Relaxed structures from a DFT study of Al on Si's site at the threading edge (a-type) dislocation in SiC (P63mc)

They can include metastable forms and reference structures, such as a clean host or a free molecule. Learned potentials proposed many of the starting structures, and made any amorphous part.

The host alone in the perfect supercell (240 C and 240 Si atoms), relaxed in r2SCAN:
480
Lattice="15.3883 -15.992 0 15.3883 15.992 0 0 0 10.0766" pbc="T T T"
C 13.849 -13.327 1.887
C 16.927 -13.327 1.887
C 12.311 -10.661 1.887
C 15.388 -10.661 1.887
C 18.466 -10.661 1.887
C 7.694 -7.996 1.887
C 10.772 -7.996 1.887
C 13.85 -7.996 1.887
C 16.927 -7.996 1.887
C 20.005 -7.996 1.887
C 6.155 -5.331 1.887
C 9.233 -5.331 1.887
C 12.311 -5.331 1.887
C 15.388 -5.331 1.887
C 18.466 -5.331 1.887
C 21.544 -5.331 1.887
C 24.621 -5.331 1.887
C 4.617 -2.665 1.887
C 7.694 -2.665 1.887
C 10.772 -2.665 1.887
C 13.85 -2.665 1.887
C 16.927 -2.665 1.887
C 20.005 -2.665 1.887
C 23.082 -2.665 1.887
C 26.16 -2.665 1.887
C 0 0 1.887
C 3.078 0 1.887
C 6.155 0 1.887
C 9.233 0 1.887
C 12.311 0 1.887
C 15.388 0 1.887
C 18.466 0 1.887
C 21.544 0 1.887
C 24.621 0 1.887
C 27.699 0 1.887
C 4.617 2.665 1.887
C 7.694 2.665 1.887
C 10.772 2.665 1.887
C 13.85 2.665 1.887
C 16.927 2.665 1.887
C 20.005 2.665 1.887
C 23.082 2.665 1.887
C 26.16 2.665 1.887
C 6.155 5.331 1.887
C 9.233 5.331 1.887
C 12.311 5.331 1.887
C 15.388 5.331 1.887
C 18.466 5.331 1.887
C 21.544 5.331 1.887
C 24.621 5.331 1.887
C 7.694 7.996 1.887
C 10.772 7.996 1.887
C 13.85 7.996 1.887
C 16.927 7.996 1.887
C 20.005 7.996 1.887
C 12.311 10.661 1.887
C 15.388 10.661 1.887
C 18.466 10.661 1.887
C 13.85 13.327 1.887
C 16.927 13.327 1.887
Si 15.388 -14.215 2.518
Si 13.849 -11.55 2.518
Si 16.927 -11.55 2.518
Si 9.233 -8.884 2.518
Si 12.311 -8.885 2.518
Si 15.388 -8.884 2.518
Si 18.466 -8.884 2.518
Si 21.544 -8.884 2.518
Si 7.694 -6.219 2.518
Si 10.772 -6.219 2.518
Si 13.849 -6.219 2.518
Si 16.927 -6.219 2.518
Si 20.005 -6.219 2.518
Si 23.083 -6.219 2.518
Si 6.155 -3.554 2.518
Si 9.233 -3.554 2.518
Si 12.311 -3.554 2.518
Si 15.388 -3.554 2.518
Si 18.466 -3.554 2.518
Si 21.544 -3.554 2.518
Si 24.621 -3.554 2.518
Si 1.539 -0.888 2.518
Si 4.617 -0.888 2.518
Si 7.694 -0.888 2.518
Si 10.772 -0.888 2.518
Si 13.85 -0.888 2.518
Si 16.927 -0.888 2.518
Si 20.005 -0.888 2.518
Si 23.082 -0.888 2.518
Si 26.16 -0.888 2.518
Si 29.238 -0.888 2.518
Si 3.078 1.777 2.518
Si 6.155 1.777 2.518
Si 9.233 1.777 2.518
Si 12.311 1.777 2.518
Si 15.388 1.777 2.518
Si 18.466 1.777 2.518
Si 21.544 1.777 2.518
Si 24.621 1.777 2.518
Si 27.699 1.777 2.518
Si 4.617 4.442 2.518
Si 7.694 4.442 2.518
Si 10.772 4.442 2.518
Si 13.85 4.442 2.518
Si 16.927 4.442 2.518
Si 20.005 4.442 2.518
Si 23.083 4.442 2.518
Si 26.16 4.442 2.518
Si 9.233 7.108 2.518
Si 12.311 7.108 2.518
Si 15.388 7.108 2.518
Si 18.466 7.108 2.518
Si 21.544 7.108 2.518
Si 10.772 9.773 2.518
Si 13.85 9.773 2.518
Si 16.927 9.773 2.518
Si 20.005 9.773 2.518
Si 12.311 12.438 2.518
Si 15.388 12.438 2.518
Si 18.466 12.438 2.518
C 15.388 -14.215 4.413
C 13.849 -11.55 4.413
C 16.927 -11.55 4.413
C 9.233 -8.884 4.413
C 12.311 -8.885 4.413
C 15.388 -8.884 4.413
C 18.466 -8.884 4.413
C 21.544 -8.884 4.413
C 7.694 -6.219 4.413
C 10.772 -6.219 4.413
C 13.849 -6.219 4.413
C 16.927 -6.219 4.413
C 20.005 -6.219 4.413
C 23.083 -6.219 4.413
C 6.155 -3.554 4.413
C 9.233 -3.554 4.413
C 12.311 -3.554 4.413
C 15.388 -3.554 4.413
C 18.466 -3.554 4.413
C 21.544 -3.554 4.413
C 24.621 -3.554 4.413
C 1.539 -0.888 4.413
C 4.617 -0.888 4.413
C 7.694 -0.888 4.413
C 10.772 -0.888 4.413
C 13.85 -0.888 4.413
C 16.927 -0.888 4.413
C 20.005 -0.888 4.413
C 23.082 -0.888 4.413
C 26.16 -0.888 4.413
C 29.238 -0.888 4.413
C 3.078 1.777 4.413
C 6.155 1.777 4.413
C 9.233 1.777 4.413
C 12.311 1.777 4.413
C 15.388 1.777 4.413
C 18.466 1.777 4.413
C 21.544 1.777 4.413
C 24.621 1.777 4.413
C 27.699 1.777 4.413
C 4.617 4.442 4.413
C 7.694 4.442 4.413
C 10.772 4.442 4.413
C 13.85 4.442 4.413
C 16.927 4.442 4.413
C 20.005 4.442 4.413
C 23.083 4.442 4.413
C 26.16 4.442 4.413
C 9.233 7.108 4.413
C 12.311 7.108 4.413
C 15.388 7.108 4.413
C 18.466 7.108 4.413
C 21.544 7.108 4.413
C 10.772 9.773 4.413
C 13.85 9.773 4.413
C 16.927 9.773 4.413
C 20.005 9.773 4.413
C 12.311 12.438 4.413
C 15.388 12.438 4.413
C 18.466 12.438 4.413
Si 13.849 -13.327 5.037
Si 16.927 -13.327 5.037
Si 12.311 -10.661 5.037
Si 15.388 -10.661 5.037
Si 18.466 -10.661 5.037
Si 7.694 -7.996 5.037
Si 10.772 -7.996 5.037
Si 13.85 -7.996 5.037
Si 16.927 -7.996 5.037
Si 20.005 -7.996 5.037
Si 6.155 -5.331 5.037
Si 9.233 -5.331 5.037
Si 12.311 -5.331 5.037
Si 15.388 -5.331 5.037
Si 18.466 -5.331 5.037
Si 21.544 -5.331 5.037
Si 24.621 -5.331 5.037
Si 4.617 -2.665 5.037
Si 7.694 -2.665 5.037
Si 10.772 -2.665 5.037
Si 13.85 -2.665 5.037
Si 16.927 -2.665 5.037
Si 20.005 -2.665 5.037
Si 23.082 -2.665 5.037
Si 26.16 -2.665 5.037
Si 0 0 5.037
Si 3.078 0 5.037
Si 6.155 0 5.037
Si 9.233 0 5.037
Si 12.311 0 5.037
Si 15.388 0 5.037
Si 18.466 0 5.037
Si 21.544 0 5.037
Si 24.621 0 5.037
Si 27.699 0 5.037
Si 4.617 2.665 5.037
Si 7.694 2.665 5.037
Si 10.772 2.665 5.037
Si 13.85 2.665 5.037
Si 16.927 2.665 5.037
Si 20.005 2.665 5.037
Si 23.082 2.665 5.037
Si 26.16 2.665 5.037
Si 6.155 5.331 5.037
Si 9.233 5.331 5.037
Si 12.311 5.331 5.037
Si 15.388 5.331 5.037
Si 18.466 5.331 5.037
Si 21.544 5.331 5.037
Si 24.621 5.331 5.037
Si 7.694 7.996 5.037
Si 10.772 7.996 5.037
Si 13.85 7.996 5.037
Si 16.927 7.996 5.037
Si 20.005 7.996 5.037
Si 12.311 10.661 5.037
Si 15.388 10.661 5.037
Si 18.466 10.661 5.037
Si 13.85 13.327 5.037
Si 16.927 13.327 5.037
C 13.849 -13.327 6.926
C 16.927 -13.327 6.926
C 12.311 -10.661 6.926
C 15.388 -10.661 6.926
C 18.466 -10.661 6.926
C 7.694 -7.996 6.926
C 10.772 -7.996 6.926
C 13.85 -7.996 6.926
C 16.927 -7.996 6.926
C 20.005 -7.996 6.926
C 6.155 -5.331 6.926
C 9.233 -5.331 6.926
C 12.311 -5.331 6.926
C 15.388 -5.331 6.926
C 18.466 -5.331 6.926
C 21.544 -5.331 6.926
C 24.621 -5.331 6.926
C 4.617 -2.665 6.926
C 7.694 -2.665 6.926
C 10.772 -2.665 6.926
C 13.85 -2.665 6.926
C 16.927 -2.665 6.926
C 20.005 -2.665 6.926
C 23.082 -2.665 6.926
C 26.16 -2.665 6.926
C 0 0 6.926
C 3.078 0 6.926
C 6.155 0 6.926
C 9.233 0 6.926
C 12.311 0 6.926
C 15.388 0 6.926
C 18.466 0 6.926
C 21.544 0 6.926
C 24.621 0 6.926
C 27.699 0 6.926
C 4.617 2.665 6.926
C 7.694 2.665 6.926
C 10.772 2.665 6.926
C 13.85 2.665 6.926
C 16.927 2.665 6.926
C 20.005 2.665 6.926
C 23.082 2.665 6.926
C 26.16 2.665 6.926
C 6.155 5.331 6.926
C 9.233 5.331 6.926
C 12.311 5.331 6.926
C 15.388 5.331 6.926
C 18.466 5.331 6.926
C 21.544 5.331 6.926
C 24.621 5.331 6.926
C 7.694 7.996 6.926
C 10.772 7.996 6.926
C 13.85 7.996 6.926
C 16.927 7.996 6.926
C 20.005 7.996 6.926
C 12.311 10.661 6.926
C 15.388 10.661 6.926
C 18.466 10.661 6.926
C 13.85 13.327 6.926
C 16.927 13.327 6.926
Si 12.311 -12.438 7.556
Si 15.388 -12.438 7.556
Si 18.466 -12.438 7.556
Si 10.772 -9.773 7.556
Si 13.85 -9.773 7.556
Si 16.927 -9.773 7.556
Si 20.005 -9.773 7.556
Si 9.233 -7.108 7.556
Si 12.311 -7.108 7.556
Si 15.388 -7.108 7.556
Si 18.466 -7.108 7.556
Si 21.544 -7.108 7.556
Si 4.616 -4.442 7.556
Si 7.694 -4.442 7.556
Si 10.772 -4.442 7.556
Si 13.849 -4.442 7.556
Si 16.927 -4.442 7.556
Si 20.005 -4.442 7.556
Si 23.082 -4.442 7.556
Si 26.16 -4.442 7.556
Si 3.078 -1.777 7.556
Si 6.155 -1.777 7.556
Si 9.233 -1.777 7.556
Si 12.311 -1.777 7.556
Si 15.388 -1.777 7.556
Si 18.466 -1.777 7.556
Si 21.544 -1.777 7.556
Si 24.621 -1.777 7.556
Si 27.699 -1.777 7.556
Si 1.539 0.888 7.556
Si 4.617 0.888 7.556
Si 7.694 0.888 7.556
Si 10.772 0.888 7.556
Si 13.85 0.888 7.556
Si 16.927 0.888 7.556
Si 20.005 0.888 7.556
Si 23.082 0.888 7.556
Si 26.16 0.888 7.556
Si 29.238 0.888 7.556
Si 6.155 3.554 7.556
Si 9.233 3.554 7.556
Si 12.311 3.554 7.556
Si 15.388 3.554 7.556
Si 18.466 3.554 7.556
Si 21.544 3.554 7.556
Si 24.621 3.554 7.556
Si 7.694 6.219 7.556
Si 10.772 6.219 7.556
Si 13.85 6.219 7.556
Si 16.927 6.219 7.556
Si 20.005 6.219 7.556
Si 23.083 6.219 7.556
Si 9.233 8.884 7.556
Si 12.311 8.884 7.556
Si 15.388 8.884 7.556
Si 18.466 8.884 7.556
Si 21.544 8.884 7.556
Si 13.85 11.55 7.556
Si 16.927 11.55 7.556
Si 15.388 14.215 7.556
C 12.311 -12.438 9.451
C 15.388 -12.438 9.451
C 18.466 -12.438 9.451
C 10.772 -9.773 9.451
C 13.85 -9.773 9.451
C 16.927 -9.773 9.451
C 20.005 -9.773 9.451
C 9.233 -7.108 9.451
C 12.311 -7.108 9.451
C 15.388 -7.108 9.451
C 18.466 -7.108 9.451
C 21.544 -7.108 9.451
C 4.616 -4.442 9.451
C 7.694 -4.442 9.451
C 10.772 -4.442 9.451
C 13.849 -4.442 9.451
C 16.927 -4.442 9.451
C 20.005 -4.442 9.451
C 23.082 -4.442 9.451
C 26.16 -4.442 9.451
C 3.078 -1.777 9.451
C 6.155 -1.777 9.451
C 9.233 -1.777 9.451
C 12.311 -1.777 9.451
C 15.388 -1.777 9.451
C 18.466 -1.777 9.451
C 21.544 -1.777 9.451
C 24.621 -1.777 9.451
C 27.699 -1.777 9.451
C 1.539 0.888 9.451
C 4.617 0.888 9.451
C 7.694 0.888 9.451
C 10.772 0.888 9.451
C 13.85 0.888 9.451
C 16.927 0.888 9.451
C 20.005 0.888 9.451
C 23.082 0.888 9.451
C 26.16 0.888 9.451
C 29.238 0.888 9.451
C 6.155 3.554 9.451
C 9.233 3.554 9.451
C 12.311 3.554 9.451
C 15.388 3.554 9.451
C 18.466 3.554 9.451
C 21.544 3.554 9.451
C 24.621 3.554 9.451
C 7.694 6.219 9.451
C 10.772 6.219 9.451
C 13.85 6.219 9.451
C 16.927 6.219 9.451
C 20.005 6.219 9.451
C 23.083 6.219 9.451
C 9.233 8.884 9.451
C 12.311 8.884 9.451
C 15.388 8.884 9.451
C 18.466 8.884 9.451
C 21.544 8.884 9.451
C 13.85 11.55 9.451
C 16.927 11.55 9.451
C 15.388 14.215 9.451
Si 13.849 -13.327 10.075
Si 16.927 -13.327 10.075
Si 12.311 -10.661 10.075
Si 15.388 -10.661 10.075
Si 18.466 -10.661 10.075
Si 7.694 -7.996 10.075
Si 10.772 -7.996 10.075
Si 13.85 -7.996 10.075
Si 16.927 -7.996 10.075
Si 20.005 -7.996 10.075
Si 6.155 -5.331 10.075
Si 9.233 -5.331 10.075
Si 12.311 -5.331 10.075
Si 15.388 -5.331 10.075
Si 18.466 -5.331 10.075
Si 21.544 -5.331 10.075
Si 24.621 -5.331 10.075
Si 4.617 -2.665 10.075
Si 7.694 -2.665 10.075
Si 10.772 -2.665 10.075
Si 13.85 -2.665 10.075
Si 16.927 -2.665 10.075
Si 20.005 -2.665 10.075
Si 23.082 -2.665 10.075
Si 26.16 -2.665 10.075
Si 0 0 10.075
Si 3.078 0 10.075
Si 6.155 0 10.075
Si 9.233 0 10.075
Si 12.311 0 10.075
Si 15.388 0 10.075
Si 18.466 0 10.075
Si 21.544 0 10.075
Si 24.621 0 10.075
Si 27.699 0 10.075
Si 4.617 2.665 10.075
Si 7.694 2.665 10.075
Si 10.772 2.665 10.075
Si 13.85 2.665 10.075
Si 16.927 2.665 10.075
Si 20.005 2.665 10.075
Si 23.082 2.665 10.075
Si 26.16 2.665 10.075
Si 6.155 5.331 10.075
Si 9.233 5.331 10.075
Si 12.311 5.331 10.075
Si 15.388 5.331 10.075
Si 18.466 5.331 10.075
Si 21.544 5.331 10.075
Si 24.621 5.331 10.075
Si 7.694 7.996 10.075
Si 10.772 7.996 10.075
Si 13.85 7.996 10.075
Si 16.927 7.996 10.075
Si 20.005 7.996 10.075
Si 12.311 10.661 10.075
Si 15.388 10.661 10.075
Si 18.466 10.661 10.075
Si 13.85 13.327 10.075
Si 16.927 13.327 10.075

The defect in the perfect supercell (1 Al, 240 C and 239 Si atoms, charge -1), relaxed in r2SCAN:
480
Lattice="15.3883 -15.992 0 15.3883 15.992 0 0 0 10.0766" pbc="T T T"
Si 16.927 -13.341 0.011
Si 0.012 0.007 0.011
Si 3.065 0.007 0.011
C 13.85 -13.327 1.888
C 16.927 -13.316 1.904
C 12.311 -10.661 1.888
C 15.387 -10.658 1.885
C 18.467 -10.658 1.885
C 7.695 -7.997 1.887
C 10.772 -7.996 1.887
C 13.849 -7.994 1.887
C 16.927 -7.994 1.886
C 20.005 -7.994 1.887
C 6.157 -5.333 1.887
C 9.234 -5.331 1.887
C 12.311 -5.33 1.887
C 15.388 -5.329 1.887
C 18.466 -5.33 1.887
C 21.544 -5.33 1.887
C 24.62 -5.331 1.887
C 4.619 -2.669 1.885
C 7.696 -2.666 1.887
C 10.773 -2.665 1.887
C 13.85 -2.665 1.887
C 16.927 -2.665 1.887
C 20.004 -2.665 1.887
C 23.081 -2.665 1.887
C 26.158 -2.666 1.887
C 3.087 -0.006 1.904
C 6.159 -0.001 1.885
C 9.235 0 1.887
C 12.312 0 1.887
C 15.389 0 1.887
C 18.466 0 1.887
C 21.542 0 1.887
C 24.619 0 1.887
C 27.695 -0.001 1.886
C 30.767 -0.006 1.904
C 4.616 2.665 1.887
C 7.694 2.665 1.888
C 10.772 2.665 1.887
C 13.85 2.665 1.887
C 16.927 2.665 1.887
C 20.005 2.665 1.887
C 23.082 2.665 1.887
C 26.16 2.665 1.888
C 6.155 5.331 1.888
C 9.233 5.33 1.887
C 12.311 5.33 1.887
C 15.388 5.33 1.887
C 18.466 5.33 1.887
C 21.544 5.33 1.887
C 24.622 5.33 1.887
C 7.694 7.996 1.887
C 10.771 7.995 1.887
C 13.849 7.995 1.887
C 16.927 7.996 1.888
C 20.005 7.995 1.887
C 12.309 10.659 1.887
C 15.388 10.661 1.888
C 18.466 10.661 1.888
C 13.847 13.323 1.886
C 16.927 13.327 1.888
Si 15.392 -14.217 2.529
Si 13.853 -11.553 2.519
Si 16.927 -11.546 2.522
Si 9.234 -8.885 2.518
Si 12.312 -8.886 2.518
Si 15.388 -8.886 2.518
Si 18.466 -8.886 2.518
Si 21.542 -8.886 2.518
Si 7.694 -6.22 2.518
Si 10.772 -6.22 2.518
Si 13.849 -6.22 2.518
Si 16.927 -6.22 2.518
Si 20.005 -6.22 2.518
Si 23.082 -6.22 2.518
Si 6.154 -3.554 2.518
Si 9.232 -3.554 2.518
Si 12.31 -3.554 2.518
Si 15.388 -3.554 2.518
Si 18.466 -3.554 2.518
Si 21.544 -3.554 2.518
Si 24.622 -3.554 2.518
Si 1.539 -0.885 2.529
Si 4.62 -0.891 2.522
Si 7.693 -0.888 2.518
Si 10.771 -0.888 2.518
Si 13.849 -0.888 2.518
Si 16.927 -0.888 2.518
Si 20.005 -0.888 2.518
Si 23.083 -0.888 2.518
Si 26.161 -0.888 2.518
Si 29.234 -0.891 2.522
Si 3.074 1.775 2.528
Si 6.151 1.775 2.519
Si 9.231 1.777 2.518
Si 12.31 1.777 2.518
Si 15.388 1.777 2.518
Si 18.466 1.777 2.518
Si 21.544 1.777 2.518
Si 24.624 1.777 2.518
Si 27.703 1.775 2.519
Si 4.613 4.439 2.519
Si 7.692 4.441 2.518
Si 10.77 4.442 2.518
Si 13.849 4.443 2.518
Si 16.927 4.443 2.518
Si 20.005 4.443 2.518
Si 23.084 4.442 2.518
Si 26.163 4.441 2.519
Si 9.232 7.107 2.518
Si 12.31 7.108 2.518
Si 15.388 7.109 2.518
Si 18.466 7.109 2.518
Si 21.544 7.108 2.518
Si 10.772 9.772 2.518
Si 13.85 9.775 2.518
Si 16.927 9.775 2.519
Si 20.004 9.775 2.518
Si 12.312 12.438 2.518
Si 15.389 12.442 2.519
Si 18.465 12.442 2.519
C 15.388 -14.215 4.42
C 13.85 -11.549 4.414
C 16.927 -11.535 4.405
C 9.234 -8.885 4.413
C 12.311 -8.884 4.413
C 15.387 -8.879 4.412
C 18.467 -8.879 4.412
C 21.543 -8.884 4.413
C 7.696 -6.221 4.413
C 10.773 -6.219 4.413
C 13.849 -6.216 4.412
C 16.927 -6.216 4.412
C 20.005 -6.216 4.412
C 23.081 -6.219 4.413
C 6.16 -3.558 4.412
C 9.236 -3.555 4.412
C 12.312 -3.553 4.412
C 15.389 -3.552 4.412
C 18.466 -3.552 4.412
C 21.543 -3.553 4.412
C 24.619 -3.555 4.412
C 1.539 -0.889 4.42
C 4.63 -0.896 4.405
C 7.7 -0.89 4.412
C 10.775 -0.889 4.412
C 13.851 -0.888 4.412
C 16.927 -0.888 4.412
C 20.004 -0.888 4.412
C 23.08 -0.889 4.412
C 26.154 -0.89 4.412
C 29.225 -0.896 4.406
C 3.078 1.777 4.42
C 6.156 1.775 4.414
C 9.234 1.777 4.413
C 12.311 1.777 4.413
C 15.389 1.777 4.413
C 18.466 1.777 4.413
C 21.543 1.777 4.413
C 24.62 1.777 4.413
C 27.698 1.775 4.414
C 4.616 4.443 4.414
C 7.694 4.442 4.413
C 10.772 4.442 4.413
C 13.85 4.442 4.413
C 16.927 4.442 4.413
C 20.005 4.442 4.413
C 23.082 4.442 4.413
C 26.161 4.442 4.413
C 9.232 7.107 4.413
C 12.31 7.107 4.413
C 15.388 7.107 4.413
C 18.466 7.107 4.413
C 21.544 7.107 4.413
C 10.77 9.771 4.413
C 13.849 9.772 4.413
C 16.927 9.773 4.413
C 20.006 9.772 4.413
C 12.306 12.434 4.412
C 15.387 12.438 4.414
C 18.467 12.438 4.414
Si 13.855 -13.33 5.043
Si 12.315 -10.664 5.038
Si 15.39 -10.659 5.04
Si 18.464 -10.659 5.04
Si 7.696 -7.997 5.037
Si 10.774 -7.997 5.037
Si 13.85 -7.995 5.037
Si 16.927 -7.995 5.036
Si 20.004 -7.995 5.037
Si 6.157 -5.331 5.037
Si 9.234 -5.331 5.036
Si 12.311 -5.33 5.036
Si 15.388 -5.33 5.036
Si 18.466 -5.33 5.036
Si 21.543 -5.33 5.036
Si 24.62 -5.331 5.036
Si 4.62 -2.665 5.04
Si 7.695 -2.666 5.036
Si 10.772 -2.665 5.036
Si 13.85 -2.665 5.036
Si 16.927 -2.665 5.036
Si 20.005 -2.665 5.036
Si 23.082 -2.665 5.036
Si 26.159 -2.666 5.036
Si 6.157 -0.003 5.04
Si 9.234 -0.001 5.037
Si 12.311 0 5.037
Si 15.389 0 5.036
Si 18.466 0 5.036
Si 21.543 0 5.037
Si 24.621 -0.001 5.037
Si 27.698 -0.003 5.04
Si 4.611 2.662 5.043
Si 7.69 2.663 5.038
Si 10.77 2.665 5.037
Si 13.849 2.666 5.037
Si 16.927 2.666 5.037
Si 20.005 2.666 5.037
Si 23.084 2.665 5.037
Si 26.164 2.663 5.038
Si 6.152 5.328 5.038
Si 9.23 5.329 5.037
Si 12.31 5.331 5.037
Si 15.388 5.332 5.037
Si 18.466 5.332 5.037
Si 21.545 5.331 5.037
Si 24.624 5.329 5.037
Si 7.693 7.995 5.037
Si 10.77 7.995 5.037
Si 13.849 7.997 5.037
Si 16.927 7.998 5.037
Si 20.005 7.997 5.037
Si 12.309 10.661 5.037
Si 15.388 10.665 5.038
Si 18.466 10.665 5.038
Si 13.846 13.327 5.04
Si 16.927 13.333 5.043
Si 16.927 -13.314 5.052
Si 3.088 -0.007 5.052
Si 30.766 -0.007 5.052
C 13.85 -13.327 6.928
C 16.927 -13.242 6.901
C 12.309 -10.66 6.926
C 15.378 -10.643 6.927
C 18.476 -10.643 6.927
C 7.695 -7.999 6.926
C 10.772 -7.996 6.926
C 13.846 -7.989 6.925
C 16.927 -7.99 6.925
C 20.009 -7.989 6.925
C 6.16 -5.338 6.926
C 9.235 -5.332 6.925
C 12.31 -5.328 6.925
C 15.388 -5.328 6.925
C 18.466 -5.328 6.925
C 21.544 -5.328 6.925
C 24.62 -5.332 6.925
C 4.627 -2.683 6.927
C 7.699 -2.668 6.925
C 10.774 -2.665 6.925
C 13.85 -2.664 6.925
C 16.927 -2.664 6.925
C 20.004 -2.664 6.925
C 23.081 -2.665 6.925
C 26.155 -2.668 6.925
C 3.151 -0.043 6.901
C 6.176 -0.001 6.927
C 9.241 0 6.926
C 12.314 0 6.925
C 15.389 0.001 6.925
C 18.465 0.001 6.925
C 21.541 0.001 6.925
C 24.613 0 6.926
C 27.679 -0.001 6.927
C 30.704 -0.042 6.901
C 4.616 2.665 6.928
C 7.696 2.666 6.926
C 10.773 2.666 6.926
C 13.85 2.665 6.925
C 16.927 2.665 6.925
C 20.004 2.665 6.926
C 23.081 2.666 6.926
C 26.158 2.666 6.926
C 6.157 5.332 6.926
C 9.233 5.33 6.926
C 12.311 5.33 6.926
C 15.389 5.33 6.926
C 18.466 5.33 6.926
C 21.543 5.33 6.926
C 24.621 5.33 6.926
C 7.694 7.996 6.926
C 10.771 7.993 6.926
C 13.849 7.994 6.926
C 16.927 7.995 6.926
C 20.005 7.994 6.926
C 12.306 10.654 6.926
C 15.388 10.659 6.926
C 18.466 10.659 6.926
C 13.839 13.309 6.927
C 16.927 13.326 6.928
Si 15.401 -12.432 7.55
Si 18.453 -12.432 7.55
Si 3.09 -1.769 7.55
Si 4.615 0.874 7.55
Si 29.239 0.874 7.55
Si 15.377 14.223 7.55
Si 12.317 -12.442 7.557
Si 10.774 -9.774 7.556
Si 13.848 -9.768 7.556
Si 16.927 -9.772 7.554
Si 20.006 -9.768 7.556
Si 9.234 -7.108 7.556
Si 12.31 -7.105 7.556
Si 15.388 -7.107 7.556
Si 18.466 -7.107 7.556
Si 21.544 -7.105 7.556
Si 4.62 -4.446 7.556
Si 7.695 -4.443 7.556
Si 10.771 -4.441 7.556
Si 13.849 -4.442 7.556
Si 16.927 -4.442 7.556
Si 20.005 -4.442 7.556
Si 23.083 -4.441 7.556
Si 26.16 -4.443 7.556
Si 6.156 -1.778 7.555
Si 9.233 -1.777 7.556
Si 12.311 -1.777 7.556
Si 15.389 -1.777 7.556
Si 18.466 -1.777 7.556
Si 21.544 -1.777 7.556
Si 24.621 -1.777 7.556
Si 27.698 -1.778 7.555
Al 1.539 0.888 7.562
Si 7.699 0.887 7.556
Si 10.774 0.888 7.556
Si 13.85 0.889 7.556
Si 16.927 0.889 7.556
Si 20.004 0.889 7.556
Si 23.081 0.888 7.556
Si 26.155 0.887 7.556
Si 6.149 3.55 7.557
Si 9.231 3.553 7.556
Si 12.31 3.554 7.556
Si 15.388 3.554 7.556
Si 18.466 3.554 7.556
Si 21.544 3.554 7.556
Si 24.624 3.553 7.556
Si 7.693 6.218 7.556
Si 10.77 6.218 7.556
Si 13.849 6.219 7.556
Si 16.927 6.22 7.556
Si 20.005 6.219 7.556
Si 23.084 6.218 7.556
Si 9.232 8.884 7.556
Si 12.309 8.882 7.556
Si 15.389 8.886 7.557
Si 18.466 8.886 7.557
Si 21.546 8.882 7.556
Si 13.846 11.546 7.556
Si 16.927 11.557 7.557
C 12.31 -12.438 9.452
C 15.39 -12.437 9.452
C 18.464 -12.437 9.452
C 10.771 -9.773 9.451
C 13.848 -9.77 9.451
C 16.927 -9.771 9.45
C 20.006 -9.77 9.451
C 9.233 -7.108 9.451
C 12.31 -7.106 9.451
C 15.388 -7.106 9.451
C 18.466 -7.106 9.451
C 21.544 -7.106 9.451
C 4.618 -4.445 9.451
C 7.695 -4.443 9.451
C 10.772 -4.442 9.451
C 13.849 -4.441 9.451
C 16.927 -4.441 9.451
C 20.005 -4.441 9.451
C 23.082 -4.442 9.451
C 26.16 -4.443 9.451
C 3.08 -1.777 9.452
C 6.157 -1.778 9.451
C 9.234 -1.777 9.451
C 12.311 -1.776 9.451
C 15.389 -1.776 9.451
C 18.466 -1.776 9.451
C 21.543 -1.777 9.451
C 24.62 -1.777 9.451
C 27.698 -1.778 9.451
C 1.539 0.888 9.542
C 4.617 0.886 9.452
C 7.697 0.889 9.451
C 10.774 0.889 9.451
C 13.85 0.889 9.451
C 16.927 0.889 9.451
C 20.004 0.889 9.451
C 23.081 0.889 9.451
C 26.157 0.889 9.451
C 29.237 0.886 9.452
C 6.156 3.554 9.452
C 9.234 3.554 9.451
C 12.311 3.554 9.451
C 15.389 3.554 9.451
C 18.466 3.554 9.451
C 21.543 3.554 9.451
C 24.621 3.554 9.451
C 7.695 6.219 9.451
C 10.772 6.218 9.451
C 13.85 6.218 9.451
C 16.927 6.218 9.451
C 20.005 6.218 9.451
C 23.082 6.218 9.451
C 9.233 8.884 9.451
C 12.31 8.883 9.451
C 15.388 8.883 9.452
C 18.466 8.883 9.452
C 21.544 8.883 9.451
C 13.848 11.547 9.451
C 16.927 11.549 9.452
C 15.386 14.215 9.452
Si 13.856 -13.33 10.072
Si 12.313 -10.663 10.075
Si 15.389 -10.666 10.073
Si 18.465 -10.666 10.073
Si 7.694 -7.997 10.075
Si 10.772 -7.997 10.075
Si 13.849 -7.997 10.075
Si 16.927 -7.999 10.074
Si 20.005 -7.997 10.075
Si 6.154 -5.33 10.075
Si 9.232 -5.331 10.075
Si 12.31 -5.331 10.075
Si 15.388 -5.332 10.074
Si 18.466 -5.332 10.074
Si 21.544 -5.331 10.075
Si 24.622 -5.331 10.075
Si 4.612 -2.663 10.073
Si 7.692 -2.664 10.074
Si 10.771 -2.665 10.074
Si 13.849 -2.665 10.074
Si 16.927 -2.666 10.074
Si 20.005 -2.665 10.075
Si 23.084 -2.665 10.075
Si 26.163 -2.664 10.074
Si 6.151 0.002 10.073
Si 9.232 0.001 10.075
Si 12.31 0 10.075
Si 15.388 0 10.075
Si 18.466 0 10.075
Si 21.544 0 10.075
Si 24.623 0.001 10.075
Si 27.704 0.002 10.073
Si 4.61 2.662 10.072
Si 7.691 2.664 10.075
Si 10.771 2.665 10.075
Si 13.849 2.666 10.075
Si 16.927 2.666 10.075
Si 20.005 2.666 10.075
Si 23.084 2.665 10.075
Si 26.163 2.664 10.075
Si 6.153 5.328 10.075
Si 9.232 5.33 10.075
Si 12.31 5.331 10.075
Si 15.388 5.331 10.075
Si 18.466 5.331 10.075
Si 21.544 5.331 10.075
Si 24.623 5.33 10.075
Si 7.694 7.995 10.075
Si 10.772 7.995 10.075
Si 13.85 7.997 10.075
Si 16.927 7.997 10.075
Si 20.005 7.997 10.075
Si 12.312 10.662 10.075
Si 15.389 10.664 10.075
Si 18.465 10.664 10.075
Si 13.854 13.329 10.073
Si 16.927 13.333 10.072
